Relaxed crystal structures

Sn2(PO4)F (P4/nmm), relaxed in r2SCAN+rVV10:
{"group": "P4/nmm", "origin": 2, "cell": {"a": 7.4, "c": 4.713}, "sites": [["Sn", "4d", 0, 0, 0], ["P", "2b", 0.75, 0.25, 0.5], ["O", "8i", 0.25, 0.5783, 0.3141], ["F", "2c", 0.25, 0.25, 0.9246]]}

Sn2(PO4)F (P-421m), relaxed in r2SCAN+rVV10:
{"group": "P-42_1m", "cell": {"a": 7.664, "c": 4.518}, "sites": [["Sn", "4e", 0.1742, 0.6742, 0.4755], ["P", "2a", 0, 0, 0], ["O", "8f", 0.1143, 0.8809, 0.1924], ["F", "2c", 0, 0.5, 0.2403]]}

Sn2(PO4)F (P21/c), relaxed in r2SCAN+rVV10:
{"group": "P2_1/c", "cell": {"a": 9.308, "b": 8.292, "c": 7.37, "beta": 114.57}, "sites": [["Sn", "4e", 0.115, 0.1196, 0.3687], ["Sn", "4e", 0.4606, 0.5936, 0.2499], ["P", "4e", 0.202, 0.5026, 0.4815], ["O", "4e", 0.2466, 0.4379, 0.6952], ["O", "4e", 0.1325, 0.3698, 0.3237], ["O", "4e", 0.3683, 0.5539, 0.4955], ["O", "4e", 0.0877, 0.6448, 0.4235], ["F", "4e", 0.4324, 0.2928, 0.0785]]}

Sn2(PO4)F (P-1), relaxed in r2SCAN+rVV10:
{"group": "P-1", "cell": {"a": 4.765, "b": 10.31, "c": 7.536, "alpha": 45.55, "beta": 75.57, "gamma": 84.7}, "sites": [["Sn", "2i", 0.2249, 0.6972, 0.3736], ["Sn", "2i", 0.4632, 0.7388, 0.7784], ["P", "2i", 0.8774, 0.8632, 0.9483], ["O", "2i", 0.1885, 0.8206, 0.9976], ["O", "2i", 0.6724, 0.8065, 0.1904], ["O", "2i", 0.8874, 0.0668, 0.7078], ["O", "2i", 0.7992, 0.7472, 0.905], ["F", "2i", 0.2993, 0.4846, 0.1605]]}

Sn2(PO4)F (P21/c), relaxed in r2SCAN+rVV10:
{"group": "P2_1/c", "cell": {"a": 4.808, "b": 14.804, "c": 7.502, "beta": 108.68}, "sites": [["Sn", "4e", 0.3577, 0.1086, 0.5382], ["Sn", "4e", 0.1264, 0.1116, 0.9802], ["P", "4e", 0.7494, 0.2002, 0.2667], ["O", "4e", 0.4806, 0.1554, 0.3028], ["O", "4e", 1.016, 0.2064, 0.4476], ["O", "4e", 0.6658, 0.2981, 0.2021], ["O", "4e", 0.821, 0.1407, 0.1204], ["F", "4e", 0.2085, 0.9913, 0.1576]]}

Sn2(PO4)F (P21/c), relaxed in r2SCAN+rVV10:
{"group": "P2_1/c", "cell": {"a": 7.419, "b": 4.714, "c": 20.866, "beta": 133.08}, "sites": [["Sn", "4e", 0.3842, 0.9179, 0.2941], ["Sn", "4e", 0.8118, 0.9331, 0.0223], ["P", "4e", 0.9894, 0.442, 0.1647], ["O", "4e", 1.0291, 0.7697, 0.1674], ["O", "4e", 0.2262, 0.3307, 0.254], ["O", "4e", 0.7585, 0.3778, 0.148], ["O", "4e", 0.9544, 0.3251, 0.0881], ["F", "4e", 0.1606, 0.8469, 0.0678]]}

Sn2(PO4)F (P21/c), no spin, relaxed in r2SCAN+rVV10:
{"group": "P2_1/c", "cell": {"a": 7.965, "b": 7.158, "c": 9.525, "beta": 100.96}, "sites": [["Sn", "4e", 0.8705, 0.2118, 0.3512], ["Sn", "4e", 0.4301, 0.2684, 0.9516], ["P", "4e", 0.1442, 0.2034, 0.153], ["O", "4e", 0.1392, 0.2319, 0.315], ["O", "4e", -0.0141, 0.3066, 0.071], ["O", "4e", 0.1436, 0.9985, 0.1123], ["O", "4e", 0.3106, 0.2956, 0.1279], ["F", "4e", 0.3786, 0.5509, 0.9031]]}

Sn2(PO4)F (P-1), relaxed in r2SCAN+rVV10:
{"group": "P-1", "cell": {"a": 4.755, "b": 8.23, "c": 7.311, "alpha": 62.29, "beta": 87.09, "gamma": 88.59}, "sites": [["Sn", "2i", 0.2707, 0.9265, 0.3402], ["Sn", "2i", 0.3266, 0.4576, 0.2379], ["P", "2i", 0.8124, 0.7703, 0.1621], ["O", "2i", 0.1299, 0.7503, 0.2155], ["O", "2i", 0.6847, 0.9098, 0.2273], ["O", "2i", 0.7875, 0.8333, 0.9313], ["O", "2i", 0.6789, 0.5801, 0.2884], ["F", "2i", 0.3163, 0.6245, 0.9199]]}

Sn2(PO4)F (P21/c), no spin, relaxed in r2SCAN+rVV10:
{"group": "P2_1/c", "cell": {"a": 4.736, "b": 7.99, "c": 14.508, "beta": 78.96}, "sites": [["Sn", "4e", 0.1963, 0.0933, 0.1532], ["Sn", "4e", 0.2691, 0.5519, 0.1078], ["P", "4e", 0.7645, 0.8439, 0.0885], ["O", "4e", 0.0764, 0.8423, 0.1094], ["O", "4e", 0.6336, 0.0132, 0.1251], ["O", "4e", 0.7725, 0.8209, 0.9839], ["O", "4e", 0.6012, 0.6973, 0.1427], ["F", "4e", 0.3314, 0.5932, 0.9633]]}

Sn2(PO4)F (P-1), no spin, relaxed in r2SCAN+rVV10:
{"group": "P-1", "cell": {"a": 4.668, "b": 9.922, "c": 5.514, "alpha": 92.89, "beta": 86.31, "gamma": 91.16}, "sites": [["Sn", "2i", 0.1949, 0.8475, 0.3145], ["Sn", "2i", 0.2054, 0.5933, 0.7653], ["P", "2i", 0.6971, 0.8292, 0.8901], ["O", "2i", 0.3648, 0.8058, 0.9301], ["O", "2i", 0.8017, 0.8652, 0.1435], ["O", "2i", 0.7617, 0.9398, 0.7099], ["O", "2i", 0.8142, 0.6949, 0.7779], ["F", "2i", 0.1387, 0.5811, 0.1446]]}

Sn2(PO4)F (P21/c), relaxed in r2SCAN+rVV10:
{"group": "P2_1/c", "cell": {"a": 5.553, "b": 4.653, "c": 19.761, "beta": 93.4}, "sites": [["Sn", "4e", 0.3116, 0.2, 0.1739], ["Sn", "4e", 0.7649, 0.1833, 0.0461], ["P", "4e", 0.8926, 0.6743, 0.1644], ["O", "4e", 0.928, 0.3435, 0.1535], ["O", "4e", 0.1479, 0.7902, 0.1811], ["O", "4e", 0.7208, 0.7372, 0.2202], ["O", "4e", 0.7788, 0.7871, 0.0968], ["F", "4e", 0.1402, 0.1498, 0.0412]]}

Sn2(PO4)F (P21), no spin, relaxed in r2SCAN+rVV10:
{"group": "P2_1", "cell": {"a": 5.537, "b": 4.52, "c": 9.912, "beta": 92.99}, "sites": [["Sn", "2a", 0.3078, 0.2, 0.3489], ["Sn", "2a", 0.7567, 0.1888, 0.0881], ["P", "2a", 0.8868, 0.6661, 0.3318], ["O", "2a", 0.9156, 0.3254, 0.3121], ["O", "2a", 0.144, 0.7755, 0.3709], ["O", "2a", 0.7059, 0.7387, 0.4389], ["O", "2a", 0.7899, 0.7828, 0.1941], ["F", "2a", 0.12, 0.2889, 0.0679]]}

Sn2(PO4)F (P-1), relaxed in r2SCAN+rVV10:
{"group": "P-1", "cell": {"a": 4.668, "b": 9.922, "c": 5.514, "alpha": 92.89, "beta": 86.3, "gamma": 91.17}, "sites": [["Sn", "2i", 0.1948, 0.8475, 0.3145], ["Sn", "2i", 0.2053, 0.5933, 0.7652], ["P", "2i", 0.697, 0.8293, 0.8901], ["O", "2i", 0.3646, 0.8059, 0.9301], ["O", "2i", 0.8015, 0.8652, 0.1435], ["O", "2i", 0.7618, 0.9398, 0.7099], ["O", "2i", 0.814, 0.6949, 0.778], ["F", "2i", 0.1387, 0.5811, 0.1445]]}

Sn2(PO4)F (P21/c), relaxed in r2SCAN+rVV10:
{"group": "P2_1/c", "cell": {"a": 8.096, "b": 9.165, "c": 13.672, "beta": 107.86}, "sites": [["Sn", "4e", 0.0715, 0.0799, 0.3814], ["Sn", "4e", 0.0962, 0.5936, 0.4121], ["Sn", "4e", 0.3973, 0.1779, 0.1145], ["Sn", "4e", 0.4083, 0.6631, 0.0929], ["P", "4e", 0.2249, 0.6711, 0.7586], ["P", "4e", 0.2958, 0.0769, 0.7643], ["O", "4e", 0.1002, 0.7075, 0.2751], ["O", "4e", 0.1384, 0.5206, 0.7555], ["O", "4e", 0.161, 0.0451, 0.6593], ["O", "4e", 0.225, 0.0746, 0.8554], ["O", "4e", 0.2479, 0.7012, 0.6531], ["O", "4e", 0.3692, 0.2315, 0.7588], ["O", "4e", 0.3939, 0.6722, 0.848], ["O", "4e", 0.4413, 0.5377, 0.2765], ["F", "4e", 0.1486, 0.6339, 0.9688], ["F", "4e", 0.3756, 0.6366, 0.4977]]}
